Cu2Ga4P2Se3S (C2)

This crystal was built from CuIn2PSe2 (I-4m2; itself a constructed crystal) by replacing In by Ga, then replacing 25% of the Se by S in an ordered pattern.

Method
Our DFT code relaxed the cell in HSE06, with our DFT code's soft PAW datasets, plane waves to 420 eV, Gaussian smearing of 0.02 eV, and energies, forces and stresses corrected to twice the k-points along each axis by r2SCAN's change. A copy was also relaxed with r2SCAN (our DFT code) and the machine-learned potential PET-OMAD-S.

Computing times, on virtual CPUs of a shared AMD EPYC server
Method | k-points | One run
HSE06 (our DFT code) | 3×3×3 | 95 s on 2 CPUs
r2SCAN (our DFT code) | 5×5×5 | 2.8 min on 1 CPU
r2SCAN+D3(BJ)-ATM (our DFT code) | 5×5×5 | 94 s on 1 CPU
DD-RSH-CAM (our DFT code) | 3×3×3 | 92 s on 2 CPUs
PET-OMAD-S | n/a | under 1 s on 1 CPU
One run is the wall time to compute the 12-atom cell from scratch, at fixed geometry with those k-points, plus any analysis of its bands, orbitals and charges, which differs between methods. One run of DD-RSH-CAM (our DFT code) leaves out the run for its permittivity. Semilocal runs correct the energies, forces and stresses of HSE06 (our DFT code) for a coarse k-mesh, and a single run's time leaves them out.

The formation energy's elemental references include orthorhombic P and the S8 molecule. The HSE06 k-mesh is coarse, which can put its gap about 0.05 eV off.

Structure
The crystal is monoclinic (C2). Its primitive cell in POSCAR format:
Cu2Ga4P2Se3S
1.0
-3.8664 3.8866 0
-3.8662 -3.8864 0
-1.9331 -1.9432 8.3855
P Cu S Se Ga
2 2 1 3 4
Direct
0.75 0.5014 0.4972
0.25 0.0024 0.4952
0.9843 0.0098 0.0084
0.5157 0.4817 0.0084
0.75 0.163 0.174
0.25 0.6685 0.163
0.75 0.8342 0.8317
0.25 0.333 0.834
0.0028 0.6708 0.6583
0.4972 0.1709 0.6583
0.5046 0.8358 0.3357
0.9954 0.3285 0.3357

Stability
At 0 K, PBEsol in our DFT code finds no imaginary vibration at the zone centre.

Properties
Property | HSE06 | r2SCAN | PET-OMAD-S
Band gap (eV) | 1.33 | 0.63 | n/a
Formation energy (eV/atom) | −0.601 | −0.572 | −0.463
Volume per atom (Å³) | 21.00 | 20.72 | 20.43
Bulk modulus (GPa) | 74 | 78 | 74

In HSE06 the gap is direct in this ordered cell. PBEsol in our DFT code disagrees on the band gap, giving 0.23 eV. Local-orbital PBEsol in the program CP2K has no result, as it failed a test of convergence.